Relaxed point defects in Ba2MgTe3 (Pnma)

Each is one defect in a periodic cell, named by the atoms that it adds and removes. Nearby atoms may have rearranged, and its site needn't be the most stable one. Unless it was free, the lattice is the bulk crystal's, which may come from another functional.

Te in place of one Ba atom (Ba15Mg8Te25, charge -1, atomic moments summing to 0.6 μB), relaxed in r2SCAN:
48
Lattice="0 -9.5808 0 -9.8932 0 0 0 0 -19.227" pbc="T T T"
Ba -2.391 -3.593 -18.495
Ba -2.329 -8.379 -18.398
Te -8.695 -3.615 -17.889
Te -8.678 -8.407 -17.846
Te -4.846 -5.998 -17.363
Te -4.845 -1.202 -17.357
Mg -6.175 -8.39 -16.663
Mg -6.194 -3.6 -16.709
Ba -9.086 -1.205 -15.152
Ba -9.085 -6.002 -15.149
Te -1.813 -3.602 -14.96
Te -1.815 -8.392 -14.937
Te -6.753 -3.599 -13.986
Te -6.754 -8.39 -13.942
Ba -4.144 -5.999 -13.722
Ba -4.145 -1.208 -13.719
Mg -1.233 -8.393 -12.222
Mg -1.235 -3.603 -12.227
Te -9.793 -6.01 -11.559
Te -9.794 -1.196 -11.554
Te -3.714 -8.404 -11.037
Te -3.699 -3.614 -11.03
Ba -7.338 -3.592 -10.461
Ba -7.283 -8.372 -10.369
Ba -2.502 -6.054 -8.8
Ba -2.501 -1.181 -8.81
Te -6.069 -5.937 -8.35
Te -6.065 -1.242 -8.365
Te -0.046 -3.596 -7.778
Te -9.847 -8.386 -7.657
Mg -8.468 -5.96 -7.026
Mg -8.465 -1.226 -7.045
Ba -5.408 -3.595 -5.81
Te -3.068 -1.139 -5.363
Te -3.054 -6.055 -5.348
Te -7.92 -5.385 -4.298
Te -7.932 -1.734 -4.32
Ba -0.876 -8.407 -4.134
Te -7.35 -8.337 -4.075
Ba -0.989 -3.591 -4.096
Mg -3.711 -6.014 -2.69
Mg -3.719 -1.197 -2.7
Te -4.948 -3.603 -1.883
Te -4.94 -8.4 -1.745
Te -1.207 -6.024 -1.416
Te -1.212 -1.163 -1.417
Ba -7.522 -6.03 -0.864
Ba -7.527 -1.204 -0.87

Te in place of one Ba atom (Ba15Mg8Te25, charge -3, atomic moments summing to 0.6 μB), relaxed in r2SCAN:
48
Lattice="0 -9.5808 0 -9.8932 0 0 0 0 -19.227" pbc="T T T"
Ba -2.28 -3.514 -18.376
Ba -2.267 -8.36 -18.341
Te -8.679 -8.342 -17.957
Te -8.64 -3.576 -17.857
Te -4.696 -5.899 -17.618
Te -4.787 -1.184 -17.469
Mg -6.084 -8.288 -17.028
Mg -6.111 -3.593 -16.739
Ba -9.095 -5.939 -15.103
Te -1.83 -3.5 -14.936
Te -1.708 -8.408 -14.84
Ba -8.888 -1.095 -14.638
Te -6.506 -8.08 -14.415
Te -6.643 -3.72 -14.068
Ba -4.037 -5.985 -13.691
Ba -4.279 -1.083 -13.556
Mg -1.427 -3.721 -12.19
Mg -1.158 -8.37 -12.03
Te -7.281 -0.263 -11.69
Te -9.814 -5.928 -11.509
Te -0.374 -1.392 -11.267
Te -3.701 -8.301 -10.978
Te -3.897 -3.648 -10.97
Ba -7.38 -3.498 -10.413
Ba -2.62 -5.972 -8.802
Ba -2.758 -1.181 -8.772
Te -6.13 -5.939 -8.135
Te -6.14 -1.239 -8.016
Te -0.249 -8.37 -7.573
Te -0.151 -3.583 -7.63
Mg -8.643 -6.023 -7.116
Mg -8.68 -1.138 -7.068
Ba -5.764 -8.366 -5.555
Ba -5.78 -3.591 -5.487
Te -3.134 -5.969 -5.213
Te -3.117 -1.182 -5.215
Te -8.113 -5.998 -4.309
Te -8.12 -1.167 -4.27
Ba -0.814 -8.359 -4.069
Ba -0.791 -3.575 -4.105
Mg -3.691 -5.951 -2.51
Mg -3.694 -1.174 -2.533
Te -5.027 -8.36 -1.883
Te -5.04 -3.552 -1.901
Te -1.187 -5.936 -1.356
Te -1.19 -1.158 -1.368
Ba -7.516 -5.942 -0.871
Ba -7.517 -1.199 -0.817

Ba in place of one Te atom (Ba17Mg8Te23, charge +2), loosely relaxed in r2SCAN:
48
Lattice="0 -9.5808 0 -9.8932 0 0 0 0 -19.227" pbc="T T T"
Ba -3.39 -8.414 -18.636
Ba -2.418 -3.594 -18.299
Ba -0.028 -8.261 -18.125
Te -8.765 -3.682 -17.813
Te -5.014 -1.315 -17.251
Te -4.989 -5.915 -17.236
Mg -6.596 -8.391 -16.825
Mg -6.328 -3.624 -16.542
Te -1.649 -8.39 -15.13
Ba -8.997 -1.331 -14.865
Ba -9.02 -5.859 -14.786
Te -1.791 -3.574 -14.837
Te -6.773 -8.371 -13.987
Te -6.661 -3.595 -13.804
Ba -4.097 -6.008 -13.7
Ba -4.121 -1.17 -13.713
Mg -1.189 -8.39 -12.244
Mg -1.271 -3.576 -12.099
Te -9.811 -5.994 -11.427
Te -9.786 -1.186 -11.448
Te -3.688 -8.397 -11.093
Te -3.749 -3.594 -10.965
Ba -7.274 -8.374 -10.422
Ba -7.298 -3.579 -10.355
Ba -2.51 -6.018 -8.831
Ba -2.503 -1.188 -8.819
Te -6.068 -5.985 -8.241
Te -6.069 -1.191 -8.234
Te -9.879 -8.389 -7.72
Te -0.024 -3.596 -7.726
Mg -8.566 -5.984 -7.048
Mg -8.567 -1.214 -7.037
Ba -5.681 -8.394 -5.657
Ba -5.615 -3.594 -5.548
Te -2.992 -6.021 -5.325
Te -2.985 -1.187 -5.296
Te -7.98 -5.962 -4.31
Te -7.99 -1.25 -4.291
Ba -0.631 -8.392 -4.165
Ba -0.697 -3.604 -4.162
Mg -3.583 -6.036 -2.68
Mg -3.554 -1.159 -2.644
Te -5.162 -8.391 -2.17
Te -4.794 -3.593 -1.896
Te -1.157 -6.083 -1.273
Te -1.154 -1.022 -1.149
Ba -7.253 -5.855 -0.882
Ba -7.306 -1.367 -0.845

Ba in place of one Te atom (Ba17Mg8Te23, charge +4), relaxed in r2SCAN:
48
Lattice="0 -9.5808 0 -9.8932 0 0 0 0 -19.227" pbc="T T T"
Ba -2.058 -8.329 -18.395
Ba -2.431 -3.503 -18.425
Mg -5.775 -8.452 -18.345
Te -8.742 -3.681 -17.811
Te -8.418 -8.278 -17.52
Te -4.623 -6.058 -17.411
Te -5.102 -1.181 -16.902
Mg -6.234 -3.829 -16.681
Ba -9.088 -1.326 -15.307
Ba -9.52 -5.867 -15.188
Te -2.023 -8.511 -14.881
Ba -5.858 -7.853 -14.928
Te -1.789 -3.381 -14.855
Te -6.596 -4.365 -13.937
Ba -4.154 -1.533 -13.496
Ba -3.458 -5.737 -13.211
Mg -1.298 -8.537 -12.163
Mg -1.046 -3.394 -12.009
Te -9.382 -1.081 -11.808
Te -0.041 -6.044 -11.622
Te -3.984 -8.474 -11.189
Te -3.573 -3.46 -10.788
Ba -7.283 -3.618 -10.347
Ba -7.451 -8.315 -10.089
Ba -2.648 -6.014 -8.64
Ba -2.709 -1.094 -8.528
Te -6.209 -1.213 -8.172
Te -6.162 -5.922 -8.14
Te -0.183 -3.56 -7.853
Te -0.161 -8.364 -7.717
Mg -8.721 -5.916 -7.043
Mg -8.726 -1.228 -7.021
Ba -5.874 -8.378 -5.491
Ba -5.807 -3.578 -5.414
Te -3.256 -6.021 -5.177
Te -3.248 -1.164 -5.164
Te -8.175 -5.969 -4.346
Te -8.18 -1.203 -4.314
Ba -0.889 -3.59 -4.176
Ba -0.866 -8.361 -4.102
Mg -3.784 -5.941 -2.475
Mg -3.796 -1.257 -2.493
Te -5.174 -8.423 -1.769
Te -5.143 -3.58 -1.695
Te -1.266 -5.921 -1.356
Te -1.278 -1.162 -1.361
Ba -7.725 -5.902 -0.982
Ba -7.763 -1.337 -0.93

Ba in place of one Te atom (Ba17Mg8Te23, charge -2, atomic moments summing to 0.6 μB), relaxed in r2SCAN:
48
Lattice="0 -9.5808 0 -9.8932 0 0 0 0 -19.227" pbc="T T T"
Ba -3.281 -8.367 -18.607
Ba -2.428 -3.586 -18.33
Ba -0.059 -8.33 -18.212
Te -8.797 -3.659 -17.784
Te -5.022 -5.908 -17.187
Te -5.015 -1.288 -17.212
Mg -6.755 -8.412 -16.884
Mg -6.331 -3.598 -16.568
Te -1.672 -8.378 -15.006
Ba -9.01 -5.932 -14.972
Ba -9.03 -1.263 -15.03
Te -1.772 -3.603 -14.832
Te -6.718 -8.394 -13.896
Ba -4.116 -6.011 -13.769
Te -6.71 -3.592 -13.806
Ba -4.116 -1.193 -13.774
Mg -1.156 -8.377 -12.252
Mg -1.216 -3.593 -12.147
Te -9.759 -5.991 -11.422
Te -9.768 -1.196 -11.439
Te -3.645 -8.398 -11.036
Te -3.701 -3.611 -10.967
Ba -7.257 -8.374 -10.445
Ba -7.28 -3.585 -10.386
Ba -2.474 -6.008 -8.806
Ba -2.47 -1.213 -8.815
Te -6.069 -5.98 -8.228
Te -6.071 -1.191 -8.228
Te -9.867 -8.381 -7.709
Te -0.02 -3.595 -7.716
Mg -8.566 -5.976 -7.008
Mg -8.573 -1.216 -7.009
Ba -5.672 -8.378 -5.593
Ba -5.616 -3.592 -5.483
Te -3.003 -5.991 -5.337
Te -2.996 -1.179 -5.342
Te -7.975 -5.959 -4.315
Te -7.988 -1.231 -4.316
Ba -0.64 -8.383 -4.026
Ba -0.703 -3.602 -4.016
Mg -3.627 -6.015 -2.647
Mg -3.61 -1.168 -2.646
Te -5.069 -8.397 -2.198
Te -4.859 -3.578 -1.953
Te -1.176 -6.054 -1.347
Te -1.158 -1.106 -1.322
Ba -7.28 -5.968 -0.781
Ba -7.323 -1.261 -0.75

Ba in place of one Te atom (Ba17Mg8Te23, charge +3, atomic moments summing to 0.2 μB), relaxed in r2SCAN:
48
Lattice="0 -9.5808 0 -9.8932 0 0 0 0 -19.227" pbc="T T T"
Mg -5.782 -8.454 -18.371
Ba -2.061 -8.361 -18.373
Ba -2.39 -3.497 -18.407
Te -8.726 -3.601 -17.752
Te -8.42 -8.332 -17.561
Te -4.667 -6.018 -17.534
Te -4.928 -1.168 -17.03
Mg -6.191 -3.759 -16.689
Ba -9.443 -5.885 -15.155
Ba -8.963 -1.269 -15.056
Te -1.993 -8.496 -14.861
Ba -5.771 -7.891 -14.924
Te -1.753 -3.378 -14.814
Te -6.579 -4.292 -13.945
Ba -4.208 -1.499 -13.465
Ba -3.488 -5.736 -13.258
Mg -1.319 -8.512 -12.139
Mg -1.163 -3.444 -11.973
Te -0.062 -6.031 -11.573
Te -9.666 -1.143 -11.498
Te -3.96 -8.438 -11.145
Te -3.684 -3.52 -10.766
Ba -7.337 -3.624 -10.361
Ba -7.442 -8.355 -10.24
Ba -2.652 -6.035 -8.642
Ba -2.647 -1.119 -8.613
Te -6.187 -5.964 -8.184
Te -6.205 -1.208 -8.21
Te -0.175 -3.593 -7.797
Te -0.139 -8.365 -7.723
Mg -8.714 -1.225 -7.051
Mg -8.708 -5.947 -7.031
Ba -5.874 -8.382 -5.528
Ba -5.807 -3.581 -5.455
Te -3.259 -6.021 -5.176
Te -3.237 -1.161 -5.217
Te -8.159 -5.969 -4.326
Te -8.174 -1.207 -4.337
Ba -0.888 -3.592 -4.179
Ba -0.859 -8.361 -4.119
Mg -3.792 -5.941 -2.464
Mg -3.805 -1.241 -2.537
Te -5.194 -8.419 -1.816
Te -5.149 -3.565 -1.761
Te -1.265 -5.938 -1.357
Te -1.289 -1.166 -1.397
Ba -7.724 -5.868 -0.925
Ba -7.772 -1.333 -0.934

Ba in place of one Te atom (Ba17Mg8Te23, charge +1, atomic moments summing to 0.3 μB), relaxed in r2SCAN:
48
Lattice="0 -9.5808 0 -9.8932 0 0 0 0 -19.227" pbc="T T T"
Ba -3.382 -8.413 -18.619
Ba -2.456 -3.589 -18.304
Ba -0.022 -8.178 -18.229
Te -8.786 -3.729 -17.823
Te -5.005 -5.936 -17.222
Te -5.067 -1.293 -17.226
Mg -6.72 -8.382 -16.767
Mg -6.342 -3.637 -16.566
Te -1.639 -8.396 -15.125
Ba -8.969 -1.298 -14.909
Ba -8.977 -5.908 -14.818
Te -1.765 -3.585 -14.846
Te -6.711 -8.382 -13.882
Te -6.658 -3.596 -13.818
Ba -4.088 -6.002 -13.712
Ba -4.106 -1.189 -13.712
Mg -1.163 -8.398 -12.268
Mg -1.243 -3.579 -12.122
Te -9.768 -1.191 -11.452
Te -9.797 -5.996 -11.435
Te -3.647 -8.4 -11.075
Te -3.724 -3.597 -10.975
Ba -7.263 -8.378 -10.408
Ba -7.28 -3.576 -10.369
Ba -2.483 -6.01 -8.835
Ba -2.477 -1.203 -8.823
Te -6.058 -5.977 -8.233
Te -6.058 -1.197 -8.222
Te -9.87 -8.392 -7.698
Te -0.021 -3.599 -7.727
Mg -8.561 -5.981 -7.043
Mg -8.563 -1.221 -7.025
Ba -5.679 -8.393 -5.643
Ba -5.614 -3.589 -5.54
Te -2.991 -6.013 -5.337
Te -2.975 -1.184 -5.302
Te -7.972 -5.959 -4.323
Te -7.984 -1.248 -4.297
Ba -0.621 -8.385 -4.097
Ba -0.695 -3.602 -4.127
Mg -3.62 -6.013 -2.688
Mg -3.581 -1.176 -2.643
Te -5.11 -8.398 -2.186
Te -4.847 -3.585 -1.916
Te -1.213 -6.025 -1.298
Te -1.188 -1.034 -1.158
Ba -7.289 -5.938 -0.886
Ba -7.376 -1.306 -0.82

Ba in place of one Te atom (Ba17Mg8Te23, charge -1, atomic moments summing to 0.9 μB), relaxed in r2SCAN:
48
Lattice="0 -9.5808 0 -9.8932 0 0 0 0 -19.227" pbc="T T T"
Ba -3.25 -8.394 -18.58
Ba -2.401 -3.605 -18.316
Ba -0.042 -8.313 -18.182
Te -8.788 -3.681 -17.798
Te -5.009 -5.916 -17.213
Te -5.017 -1.291 -17.23
Mg -6.75 -8.386 -16.838
Mg -6.325 -3.609 -16.573
Te -1.673 -8.377 -15.01
Ba -9.013 -5.922 -14.955
Ba -9.022 -1.268 -15.047
Te -1.775 -3.595 -14.838
Te -6.724 -8.392 -13.9
Ba -4.118 -6.002 -13.767
Te -6.707 -3.59 -13.819
Ba -4.121 -1.194 -13.767
Mg -1.16 -8.378 -12.249
Mg -1.22 -3.588 -12.146
Te -9.76 -5.989 -11.423
Te -9.76 -1.193 -11.448
Te -3.652 -8.398 -11.045
Te -3.709 -3.605 -10.976
Ba -7.253 -8.374 -10.44
Ba -7.276 -3.583 -10.389
Ba -2.479 -6.007 -8.829
Ba -2.474 -1.206 -8.829
Te -6.067 -5.976 -8.228
Te -6.067 -1.194 -8.225
Te -9.871 -8.386 -7.7
Te -0.025 -3.595 -7.706
Mg -8.566 -5.977 -7.017
Mg -8.567 -1.217 -7.012
Ba -5.674 -8.381 -5.601
Ba -5.62 -3.597 -5.504
Te -3.001 -6 -5.337
Te -3.001 -1.183 -5.33
Te -7.973 -5.958 -4.315
Te -7.977 -1.237 -4.305
Ba -0.638 -8.386 -4.047
Ba -0.706 -3.597 -4.036
Mg -3.617 -6.015 -2.654
Mg -3.601 -1.171 -2.636
Te -5.087 -8.39 -2.163
Te -4.866 -3.586 -1.942
Te -1.17 -6.057 -1.351
Te -1.166 -1.099 -1.292
Ba -7.321 -5.951 -0.795
Ba -7.364 -1.252 -0.747

Mg in place of one Te atom (Ba16Mg9Te23, charge +2), relaxed in r2SCAN:
48
Lattice="0 -9.5808 0 -9.8932 0 0 0 0 -19.227" pbc="T T T"
Mg -9.456 -8.353 -18.668
Ba -3.093 -8.378 -18.309
Ba -2.403 -3.615 -18.311
Te -8.78 -3.615 -17.853
Te -5.134 -5.972 -17.286
Te -5.154 -1.221 -17.309
Mg -6.704 -8.375 -16.874
Mg -6.379 -3.601 -16.548
Te -1.737 -8.382 -15.11
Ba -9.174 -5.885 -14.991
Ba -9.16 -1.298 -15.004
Te -1.937 -3.573 -14.872
Te -6.919 -8.37 -14.093
Te -6.803 -3.595 -13.839
Ba -4.224 -6.019 -13.72
Ba -4.249 -1.157 -13.733
Mg -1.243 -8.387 -12.293
Mg -1.306 -3.581 -12.137
Te -9.837 -5.992 -11.499
Te -9.828 -1.188 -11.492
Te -3.752 -8.397 -11.111
Te -3.78 -3.595 -10.979
Ba -7.321 -8.373 -10.428
Ba -7.313 -3.583 -10.354
Ba -2.517 -6.024 -8.847
Ba -2.516 -1.185 -8.837
Te -6.053 -5.997 -8.208
Te -6.054 -1.182 -8.209
Te 0.001 -8.387 -7.707
Te -0.042 -3.599 -7.725
Mg -8.555 -5.987 -7.045
Mg -8.556 -1.212 -7.049
Ba -5.641 -8.388 -5.554
Ba -5.558 -3.602 -5.534
Te -2.95 -6.051 -5.221
Te -2.959 -1.158 -5.211
Te -7.962 -5.949 -4.304
Te -7.961 -1.265 -4.303
Ba -0.681 -3.598 -4.197
Ba -0.575 -8.4 -4.118
Mg -3.457 -6.105 -2.53
Mg -3.449 -1.09 -2.511
Te -5.055 -8.382 -1.931
Te -4.659 -3.597 -1.873
Te -1.006 -6.269 -1.052
Te -1.024 -0.928 -0.978
Ba -7.254 -5.803 -0.901
Ba -7.292 -1.396 -0.914

Mg in place of one Te atom (Ba16Mg9Te23, charge +4), loosely relaxed in r2SCAN:
48
Lattice="0 -9.5808 0 -9.8932 0 0 0 0 -19.227" pbc="T T T"
Ba -2.407 -8.367 -18.486
Ba -2.35 -3.582 -18.292
Te -8.668 -8.383 -17.873
Te -8.706 -3.598 -17.86
Te -4.855 -5.956 -17.36
Te -4.846 -1.219 -17.346
Mg -6.151 -8.379 -16.746
Mg -6.216 -3.584 -16.694
Ba -8.988 -5.988 -15.285
Ba -9.007 -1.183 -15.299
Te -1.835 -8.369 -15.098
Te -1.587 -3.595 -14.662
Te -6.663 -8.377 -13.978
Ba -4.134 -5.92 -13.903
Te -6.792 -3.574 -13.926
Ba -4.108 -1.258 -13.882
Mg -1.043 -8.372 -12.638
Mg -1.232 -3.59 -11.949
Te -9.723 -6.179 -11.193
Te -9.71 -1.026 -11.243
Te -3.816 -3.608 -11.06
Te -3.334 -8.404 -10.807
Ba -6.855 -8.382 -10.649
Ba -7.236 -3.582 -10.475
Mg -0.727 -8.413 -9.861
Ba -2.973 -5.752 -8.629
Ba -2.999 -1.469 -8.62
Te -6.309 -6.055 -8.208
Te -6.33 -1.128 -8.195
Te -0.272 -3.591 -7.971
Mg -8.587 -5.526 -6.906
Mg -8.594 -1.67 -6.875
Ba -5.755 -8.38 -5.4
Te -3.074 -6.041 -5.246
Ba -5.638 -3.592 -5.224
Te -3.071 -1.147 -5.246
Te -8.166 -6.007 -4.335
Te -8.153 -1.186 -4.309
Ba -0.859 -3.594 -3.92
Ba -0.843 -8.386 -3.783
Mg -3.675 -5.994 -2.477
Mg -3.676 -1.195 -2.474
Te -5.032 -8.384 -1.886
Te -4.995 -3.594 -1.823
Te -1.182 -5.934 -1.306
Te -1.183 -1.235 -1.302
Ba -7.491 -5.992 -0.793
Ba -7.489 -1.214 -0.783

Mg in place of one Te atom (Ba16Mg9Te23, charge -2), relaxed in r2SCAN:
48
Lattice="0 -9.5808 0 -9.8932 0 0 0 0 -19.227" pbc="T T T"
Ba -2.366 -3.581 -18.486
Ba -2.372 -8.375 -18.426
Te -8.703 -8.397 -17.843
Te -8.683 -3.595 -17.847
Te -4.86 -5.993 -17.319
Te -4.866 -1.192 -17.321
Mg -6.224 -8.38 -16.624
Mg -6.198 -3.592 -16.633
Ba -9.141 -5.992 -15.112
Ba -9.136 -1.19 -15.105
Te -1.863 -3.584 -14.967
Te -1.831 -8.38 -14.867
Te -6.834 -8.375 -13.915
Te -6.817 -3.596 -13.931
Ba -4.189 -6.008 -13.682
Ba -4.201 -1.173 -13.686
Mg -1.255 -3.591 -12.237
Mg -1.294 -8.385 -12.06
Te -9.807 -5.979 -11.536
Te -9.795 -1.213 -11.539
Te -3.776 -3.601 -11.121
Te -3.842 -8.383 -11.03
Ba -7.369 -3.588 -10.347
Ba -7.347 -8.387 -10.199
Ba -2.548 -5.908 -8.767
Ba -2.553 -1.275 -8.811
Te -6.075 -5.908 -8.194
Te -6.052 -1.279 -8.204
Mg -0.297 -8.378 -7.943
Te -0.026 -3.586 -7.699
Mg -8.688 -1.088 -7.088
Mg -8.7 -6.09 -7.045
Ba -5.795 -8.404 -5.579
Ba -5.713 -3.59 -5.509
Te -3.101 -6.015 -5.277
Te -3.111 -1.181 -5.287
Ba -0.61 -8.385 -4.427
Te -7.989 -1.267 -4.273
Te -7.978 -5.925 -4.241
Ba -0.736 -3.583 -4.17
Mg -3.655 -6.023 -2.588
Mg -3.651 -1.176 -2.601
Te -5.023 -8.392 -1.843
Te -4.961 -3.595 -1.841
Te -1.161 -6.008 -1.397
Te -1.16 -1.163 -1.396
Ba -7.483 -5.996 -0.822
Ba -7.499 -1.207 -0.838

Mg in place of one Te atom (Ba16Mg9Te23, charge +1, atomic moments summing to 0.2 μB), relaxed in r2SCAN:
48
Lattice="0 -9.5808 0 -9.8932 0 0 0 0 -19.227" pbc="T T T"
Mg -9.336 -8.357 -18.878
Ba -2.946 -8.382 -18.256
Ba -2.418 -3.597 -18.326
Te -8.779 -3.622 -17.86
Te -5.117 -5.981 -17.284
Te -5.137 -1.206 -17.299
Mg -6.775 -8.376 -16.928
Mg -6.376 -3.599 -16.56
Ba -9.225 -5.94 -15.063
Ba -9.209 -1.251 -15.073
Te -1.854 -8.39 -14.965
Te -1.963 -3.58 -14.878
Te -6.93 -8.369 -14.086
Te -6.867 -3.595 -13.849
Ba -4.263 -6.021 -13.707
Ba -4.285 -1.16 -13.72
Mg -1.282 -8.387 -12.226
Mg -1.311 -3.583 -12.16
Te -9.844 -5.988 -11.498
Te -9.836 -1.194 -11.485
Te -3.787 -8.397 -11.044
Te -3.786 -3.596 -10.979
Ba -7.347 -8.371 -10.425
Ba -7.339 -3.583 -10.347
Ba -2.512 -6.015 -8.827
Ba -2.512 -1.195 -8.82
Te -6.064 -5.991 -8.204
Te -6.065 -1.182 -8.204
Te -9.89 -8.388 -7.69
Te -0.046 -3.598 -7.72
Mg -8.564 -5.982 -7.03
Mg -8.563 -1.216 -7.03
Ba -5.614 -8.386 -5.529
Ba -5.532 -3.599 -5.533
Te -2.926 -6.053 -5.242
Te -2.93 -1.149 -5.24
Te -7.946 -5.937 -4.314
Te -7.936 -1.274 -4.31
Ba -0.69 -3.595 -4.112
Ba -0.534 -8.399 -4.017
Mg -3.435 -6.105 -2.539
Mg -3.436 -1.088 -2.534
Te -4.961 -8.387 -1.927
Te -4.64 -3.591 -1.922
Te -1.015 -6.207 -1.069
Te -1.015 -0.98 -1.042
Ba -7.238 -5.864 -0.913
Ba -7.28 -1.355 -0.905

Mg in place of one Te atom (Ba16Mg9Te23, charge +3, atomic moments summing to 0.3 μB), relaxed in r2SCAN:
48
Lattice="0 -9.5808 0 -9.8932 0 0 0 0 -19.227" pbc="T T T"
Ba -2.4 -8.368 -18.468
Ba -2.35 -3.58 -18.311
Te -8.664 -8.382 -17.854
Te -8.699 -3.601 -17.847
Te -4.847 -5.96 -17.355
Te -4.839 -1.214 -17.34
Mg -6.147 -8.378 -16.723
Mg -6.207 -3.585 -16.676
Ba -8.999 -5.981 -15.229
Ba -9.014 -1.194 -15.247
Te -1.827 -8.372 -15.052
Te -1.637 -3.595 -14.714
Te -6.664 -8.381 -13.968
Ba -4.123 -5.939 -13.857
Te -6.771 -3.577 -13.921
Ba -4.101 -1.242 -13.842
Mg -1.07 -8.379 -12.541
Mg -1.219 -3.593 -11.996
Te -9.715 -6.157 -11.266
Te -9.711 -1.042 -11.296
Te -3.793 -3.597 -11.035
Te -3.336 -8.398 -10.819
Ba -6.854 -8.395 -10.622
Ba -7.272 -3.59 -10.469
Mg -0.617 -8.401 -9.625
Ba -2.896 -5.793 -8.644
Ba -2.908 -1.406 -8.632
Te -6.279 -6.043 -8.214
Te -6.291 -1.165 -8.199
Te -0.248 -3.592 -7.89
Mg -8.654 -5.702 -6.983
Mg -8.667 -1.482 -6.961
Ba -5.744 -8.384 -5.406
Ba -5.709 -3.59 -5.3
Te -3.108 -6.021 -5.247
Te -3.105 -1.168 -5.244
Te -8.171 -6.032 -4.367
Te -8.168 -1.159 -4.344
Ba -0.844 -3.595 -3.989
Ba -0.867 -8.383 -3.847
Mg -3.686 -5.984 -2.493
Mg -3.685 -1.205 -2.488
Te -5.029 -8.383 -1.885
Te -5.03 -3.595 -1.851
Te -1.187 -5.937 -1.329
Te -1.185 -1.229 -1.325
Ba -7.499 -5.986 -0.789
Ba -7.499 -1.219 -0.78

Mg in place of one Te atom (Ba16Mg9Te23, charge -1, atomic moments summing to 0.2 μB), relaxed in r2SCAN:
48
Lattice="0 -9.5808 0 -9.8932 0 0 0 0 -19.227" pbc="T T T"
Ba -2.371 -3.578 -18.457
Ba -2.38 -8.372 -18.435
Te -8.694 -8.392 -17.845
Te -8.691 -3.6 -17.843
Te -4.858 -5.985 -17.326
Te -4.858 -1.197 -17.323
Mg -6.207 -8.381 -16.643
Mg -6.205 -3.59 -16.636
Ba -9.129 -5.985 -15.113
Ba -9.128 -1.196 -15.112
Te -1.836 -8.378 -14.899
Te -1.839 -3.587 -14.937
Te -6.803 -8.376 -13.931
Te -6.809 -3.59 -13.926
Ba -4.179 -5.992 -13.708
Ba -4.18 -1.191 -13.707
Mg -1.259 -3.593 -12.207
Mg -1.27 -8.382 -12.147
Te -9.805 -5.994 -11.518
Te -9.802 -1.194 -11.52
Te -3.776 -3.602 -11.072
Te -3.784 -8.388 -11.024
Ba -7.366 -3.582 -10.372
Ba -7.282 -8.378 -10.343
Ba -2.578 -5.939 -8.773
Ba -2.574 -1.257 -8.8
Te -6.122 -5.938 -8.208
Te -6.11 -1.24 -8.213
Mg -0.221 -8.387 -7.863
Te -0.089 -3.595 -7.734
Mg -8.726 -6.011 -7.061
Mg -8.725 -1.18 -7.081
Ba -5.766 -8.386 -5.562
Ba -5.701 -3.592 -5.515
Te -3.09 -6.03 -5.284
Te -3.096 -1.176 -5.293
Te -8.004 -5.944 -4.281
Te -8.005 -1.244 -4.297
Ba -0.672 -8.385 -4.206
Ba -0.758 -3.591 -4.144
Mg -3.656 -6.012 -2.586
Mg -3.657 -1.185 -2.597
Te -5.013 -8.389 -1.859
Te -4.969 -3.595 -1.859
Te -1.162 -5.988 -1.384
Te -1.165 -1.177 -1.39
Ba -7.479 -5.992 -0.819
Ba -7.482 -1.218 -0.822
